Relaxed surfaces of Tl2LaBr5 (Pnma)

Miller indices refer to the conventional cell with roughly a = 13.3 Å, b = 9.2 Å, c = 8.4 Å. A slab's termination, or an adsorbate's site, needn't be the most stable one. Unless it was free, the lattice is the bulk crystal's, which may come from another functional.

A (101) slab (40 Br, 8 La and 16 Tl atoms), relaxed in r2SCAN+rVV10:
64
Lattice="9.3167 0 0 0 15.5758 0 0 0 28.9478" pbc="T T F"
Br 2.329 4.366 7.77
Br 6.988 11.92 7.853
Br 2.329 0.56 8.226
Tl 0.088 6.541 8.407
Tl 4.57 6.541 8.407
Br 6.988 0.568 8.754
Tl 0.024 13.967 9.109
Tl 4.635 13.967 9.109
Br 0.446 9.934 9.19
Br 4.213 9.934 9.19
La 2.329 2.65 10.221
Br 5.103 3.911 10.214
Br 8.872 3.911 10.214
La 6.988 10.393 10.326
Br 6.988 7.396 10.486
Br 2.329 6.918 10.564
La 6.988 1.777 11.406
Br 6.988 13.191 11.353
Br 2.329 12.743 11.468
Br 0.438 0.634 11.626
Br 4.221 0.634 11.626
La 2.329 9.81 11.57
Br 5.094 10.128 12.742
Br 8.881 10.128 12.742
Tl 4.716 6.126 12.885
Tl 9.259 6.126 12.885
Br 2.329 3.768 13.04
Br 6.988 3.884 13.566
Tl 4.763 13.413 13.79
Tl 9.212 13.413 13.79
Br 6.988 0.262 14.018
Br 2.329 8.099 14.05
Br 6.988 7.477 14.898
Br 2.329 15.314 14.93
Tl 0.105 2.163 15.158
Tl 4.553 2.163 15.158
Br 2.329 11.692 15.382
Br 6.988 11.808 15.908
Tl 0.058 9.45 16.063
Tl 4.6 9.45 16.063
Br 0.436 5.447 16.206
Br 4.223 5.447 16.206
Br 5.096 14.942 17.322
Br 8.879 14.942 17.322
La 6.988 5.766 17.378
Br 6.988 2.833 17.479
La 2.329 13.799 17.542
Br 2.329 2.385 17.595
Br 6.988 8.658 18.384
Br 2.329 8.18 18.462
La 2.329 5.183 18.621
Br 0.445 11.665 18.734
Br 4.214 11.665 18.734
La 6.988 12.926 18.727
Tl 4.682 1.609 19.839
Tl 9.293 1.609 19.839
Br 5.104 5.642 19.758
Br 8.871 5.642 19.758
Br 2.329 15.007 20.194
Tl 4.746 9.035 20.541
Tl 9.229 9.035 20.541
Br 6.988 15.016 20.722
Br 2.329 3.655 21.095
Br 6.988 11.209 21.178

A (100) slab (20 Br, 4 La and 8 Tl atoms), relaxed in r2SCAN+rVV10:
32
Lattice="8.384 0 0 0 9.3167 0 0 0 27.8186" pbc="T T F"
Br 2.89 2.329 7.893
Br 3.129 6.988 8.116
Tl 0.795 4.731 8.57
Tl 0.795 9.244 8.57
Br 5.715 0.43 9.771
Br 5.715 4.229 9.771
La 4.802 6.988 10.504
Br 7.85 6.988 10.496
Br 0.506 2.329 10.681
La 3.57 2.329 10.738
Br 2.641 5.087 11.575
Br 2.641 8.888 11.575
Tl 7.733 0.094 12.84
Tl 7.733 4.564 12.84
Br 5.161 2.329 13.245
Br 5.475 6.988 13.416
Br 1.283 2.329 14.403
Br 0.969 6.988 14.574
Tl 3.541 4.753 14.979
Tl 3.541 9.222 14.979
Br 6.833 0.429 16.244
Br 6.833 4.229 16.244
Br 4.698 6.988 17.138
La 7.762 6.988 17.08
La 0.61 2.329 17.315
Br 3.658 2.329 17.323
Br 1.523 5.088 18.048
Br 1.523 8.887 18.048
Tl 4.987 0.072 19.249
Tl 4.987 4.586 19.249
Br 7.321 2.329 19.703
Br 7.082 6.988 19.925

A (011) slab (40 Br, 8 La and 16 Tl atoms), relaxed in r2SCAN+rVV10:
64
Lattice="12.5336 0 0 0 13.1269 0 0 0 27.4214" pbc="T T F"
Tl 11.476 9.003 7.938
Tl 5.21 10.687 7.938
Br 4.475 7.476 8.288
Br 8.056 9.153 8.294
Br 1.79 10.537 8.294
Br 10.741 12.214 8.288
Br 3.373 0.81 9.174
Br 9.639 5.754 9.174
Br 6.926 0.059 9.355
Br 0.659 6.504 9.355
Br 0.176 2.613 9.834
Br 6.443 3.951 9.834
La 6.881 6.869 9.787
La 0.614 12.822 9.787
Tl 9.375 2.245 10.144
Tl 3.108 4.318 10.144
Tl 2.566 8.626 10.915
Tl 8.833 11.065 10.915
Br 11.772 9.465 11.092
Br 5.506 10.226 11.092
La 4.978 0.04 11.596
La 11.245 6.524 11.596
Br 4.894 6.583 11.974
Br 11.16 13.107 11.974
Br 8.496 7.768 12.09
Br 2.229 11.922 12.09
Br 3.835 2.47 12.799
Br 10.102 4.093 12.799
Br 7.549 0.971 12.882
Br 1.282 5.592 12.882
Tl 0.423 2.348 13.256
Tl 6.689 4.215 13.256
Tl 5.844 8.912 14.165
Tl 12.111 10.779 14.165
Br 11.252 7.535 14.54
Br 4.985 12.155 14.54
Br 2.432 9.034 14.622
Br 8.699 10.657 14.622
Br 10.305 1.204 15.331
Br 4.038 5.359 15.331
Br 1.373 0.02 15.447
Br 7.64 6.543 15.447
La 1.289 6.603 15.826
La 7.556 13.087 15.826
Br 7.028 2.901 16.329
Br 0.761 3.662 16.329
Tl 3.701 2.062 16.506
Tl 9.967 4.501 16.506
Tl 9.425 8.809 17.278
Tl 3.158 10.882 17.278
La 11.919 0.305 17.634
La 5.653 6.258 17.634
Br 6.091 9.176 17.587
Br 12.358 10.514 17.587
Br 11.875 6.623 18.067
Br 5.608 13.068 18.067
Br 2.894 7.373 18.247
Br 9.161 12.317 18.247
Br 1.792 0.912 19.133
Br 10.744 2.59 19.127
Br 4.477 3.974 19.127
Br 8.059 5.651 19.133
Tl 7.324 2.44 19.484
Tl 1.057 4.124 19.484

A (001) slab (40 Br, 8 La and 16 Tl atoms), relaxed in r2SCAN+rVV10:
64
Lattice="9.3167 0 0 0 13.1269 0 0 0 31.1645" pbc="T T F"
Br 2.329 10.509 7.733
Br 4.938 0.969 7.81
Br 9.037 0.969 7.81
Br 6.988 10.572 8.375
Br 2.329 6.576 8.581
La 2.329 0.002 8.857
Tl 0.087 4.425 8.892
Tl 4.571 4.425 8.892
Br 6.988 6.552 9.682
Tl 0.205 8.863 9.699
Tl 4.454 8.863 9.699
La 6.988 13.02 9.884
Br 2.329 2.543 10.42
Br 6.988 2.817 10.611
Br 0.407 12.099 10.878
Br 4.251 12.099 10.878
Br 0.434 5.564 11.968
Br 4.224 5.564 11.968
Br 6.988 9.339 12.109
Br 2.329 9.081 12.461
La 6.988 6.462 12.732
Br 6.988 13.072 12.942
Tl 0.04 2.206 12.987
Tl 4.618 2.206 12.987
Br 2.329 0.026 14.029
La 2.329 6.658 14.142
Tl 4.77 10.861 14.055
Tl 9.205 10.861 14.055
Br 6.988 4.054 14.483
Br 2.329 3.749 14.81
Br 5.104 7.511 14.929
Br 8.871 7.511 14.929
Br 5.104 0.948 16.235
Br 8.871 0.948 16.235
Br 2.329 10.313 16.355
Br 6.988 10.617 16.681
La 2.329 0.094 17.022
Tl 4.77 4.298 17.11
Tl 9.205 4.298 17.11
Br 2.329 6.589 17.136
Br 6.988 6.508 18.222
Tl 0.04 8.77 18.178
Tl 4.618 8.77 18.178
La 6.988 13.026 18.432
Br 2.329 2.517 18.703
Br 6.988 2.775 19.055
Br 0.434 12.127 19.197
Br 4.224 12.127 19.197
Br 0.407 5.536 20.286
Br 4.251 5.536 20.286
Br 6.988 9.38 20.554
Br 2.329 9.106 20.744
La 6.988 6.457 21.281
Tl 0.205 2.3 21.465
Tl 4.454 2.3 21.465
Br 6.988 13.116 21.483
La 2.329 6.566 22.307
Tl 0.087 10.989 22.272
Tl 4.571 10.989 22.272
Br 2.329 0.012 22.583
Br 6.988 4.009 22.79
Br 2.329 3.945 23.432
Br 4.938 7.532 23.355
Br 9.037 7.532 23.355

A (110) slab (40 Br, 8 La and 16 Tl atoms), relaxed in r2SCAN+rVV10:
64
Lattice="8.384 0 0 0 16.0971 0 0 0 30.3991" pbc="T T F"
Br 2.881 9.617 7.946
Br 2.917 14.225 7.957
Br 1.134 6.063 8.168
Br 1.221 1.895 8.31
Br 5.262 4.164 8.575
Tl 4.282 0.942 8.913
Tl 8.149 8.907 8.865
La 7.993 3.998 9.494
Br 0.338 12.001 9.528
La 3.284 11.925 9.661
Tl 3.767 7.117 9.907
Tl 0.52 15.305 10.131
Br 5.583 13.892 10.486
Br 5.24 10.038 10.944
Br 6.908 1.721 11.151
Br 6.944 6.274 11.233
Br 1.365 8.933 11.588
Br 1.616 4.22 11.722
Br 3.071 0.678 11.86
Br 2.622 12.842 12.415
Tl 7.783 11.502 12.571
Tl 4.832 3.678 12.782
La 4.849 14.815 13.224
Br 3.696 6.719 13.316
Br 7.847 14.765 13.257
La 0.695 6.596 13.372
Tl 0.495 1.748 13.873
Tl 3.685 9.928 13.942
Br 6.928 8.596 14.26
Br 7.364 4.637 14.762
Br 5.644 1.067 14.945
Br 5.517 12.467 14.956
Br 2.867 3.63 15.443
Br 2.74 15.03 15.455
Br 1.02 11.46 15.637
Br 1.456 7.501 16.139
Tl 4.699 6.169 16.457
Tl 7.889 14.349 16.526
La 7.689 9.501 17.027
Br 0.537 1.332 17.142
Br 4.688 9.378 17.083
La 3.535 1.282 17.175
Tl 3.552 12.419 17.617
Tl 0.601 4.595 17.828
Br 5.762 3.255 17.984
Br 5.313 15.419 18.539
Br 6.768 11.878 18.677
Br 7.019 7.164 18.811
Br 1.44 9.824 19.166
Br 1.476 14.376 19.248
Br 3.144 6.059 19.455
Br 2.801 2.205 19.913
Tl 7.864 0.792 20.268
Tl 4.617 8.98 20.492
La 5.1 4.172 20.738
Br 8.046 4.096 20.871
La 0.391 12.099 20.905
Tl 0.235 7.19 21.534
Tl 4.102 15.155 21.486
Br 3.122 11.934 21.824
Br 7.163 14.202 22.089
Br 7.25 10.034 22.231
Br 5.467 1.872 22.442
Br 5.503 6.481 22.453

A (211) slab (60 Br, 12 La and 24 Tl atoms), relaxed in r2SCAN+rVV10 with the first 48 atoms held:
96
Lattice="12.5336 0 0 -1.3172 18.1017 0 0 0 31.5231" pbc="T T F"
Br 6.918 8.886 12.236
Br 7.371 15.729 12.339
Tl 9.366 4.083 12.448
Br 0.168 4.562 12.775
Br 1.483 10.96 12.93
Tl 8.118 12.501 13.115
Br 6.435 5.25 13.428
Br 3.639 16.829 13.403
Br 7.577 1.272 13.601
Br 4.782 12.852 13.576
Tl 3.099 5.601 13.889
Br 9.733 7.142 14.073
Br 11.048 13.54 14.229
Tl 1.851 14.018 14.556
Br 3.845 2.373 14.664
Tl 0.426 1.856 14.794
Br 4.298 9.215 14.767
Br 0.73 7.689 14.883
La 6.231 16.608 14.921
Br 0.071 16.793 14.933
La 6.89 7.711 15.067
Tl 11.449 10.437 15.289
Br 9.075 17.63 15.438
Br 10.112 3.476 15.712
Br 8.03 10.335 15.811
Br 7.75 14.282 16.085
Tl 6.693 3.374 16.234
La 11.252 6.099 16.456
Br 4.878 6.121 16.641
Br 4.22 15.119 16.59
La 10.593 15.305 16.602
Tl 5.182 11.954 16.73
Br 1.31 4.595 16.756
Br 1.763 11.438 16.859
Tl 2.44 17.894 16.968
Br 7.093 0.271 17.294
Br 8.409 6.668 17.45
Tl 2.509 8.21 17.634
Br 0.827 0.958 17.947
Br 10.565 12.538 17.922
Br 11.707 8.561 18.095
Br 0.651 15.083 18.12
Tl 10.024 1.309 18.408
Br 4.125 2.851 18.593
Br 5.44 9.248 18.748
Tl 8.776 9.727 19.075
Br 9.453 16.183 19.184
Br 11.224 4.924 19.287
Br 12.426 0.705 8.499
Br -0.432 9.833 8.831
Tl 9.274 1.106 9.381
Br 10.825 4.156 9.444
Tl 8.959 10.432 9.403
Br 2.811 11.684 9.617
Br 4.506 17.853 9.819
Br 10.051 13.388 9.981
Br 6.328 11.952 10.319
Br 6.992 3.167 10.392
La 0.541 2.62 10.493
Tl 5.8 6.098 10.462
La 0.013 12.036 10.647
Br 3.367 3.81 10.731
Tl 4.482 14.856 10.844
Br 3.169 7.813 11.187
Br 1.11 14.672 11.339
Br 2.176 0.472 11.726
Tl -0.091 7.746 11.688
La 4.317 10.461 11.904
La 5.033 1.473 11.994
Br 10.982 1.243 12.067
Br 10.486 10.344 12.142
Tl 10.875 16.186 12.075
Br 7.656 3.466 19.381
Tl 5.95 15.726 19.448
La 0.575 12.337 19.529
Br 7.16 12.567 19.456
La 1.292 3.349 19.619
Tl 5.699 6.065 19.835
Br 3.432 13.338 19.797
Br 3.181 17.24 20.184
Br 2.439 5.998 20.337
Tl -0.191 17.056 20.68
Br 2.242 10.001 20.792
La 5.596 1.775 20.876
La 5.068 11.191 21.03
Tl -0.192 7.713 21.061
Br 11.15 10.643 21.131
Br 11.814 1.859 21.204
Br 8.091 0.423 21.542
Br -0.215 14.059 21.704
Br 2.798 2.126 21.906
Tl 9.183 3.378 22.12
Br 7.317 9.654 22.079
Tl 8.868 12.705 22.143
Br 6.04 3.978 22.693
Br 5.715 13.105 23.024
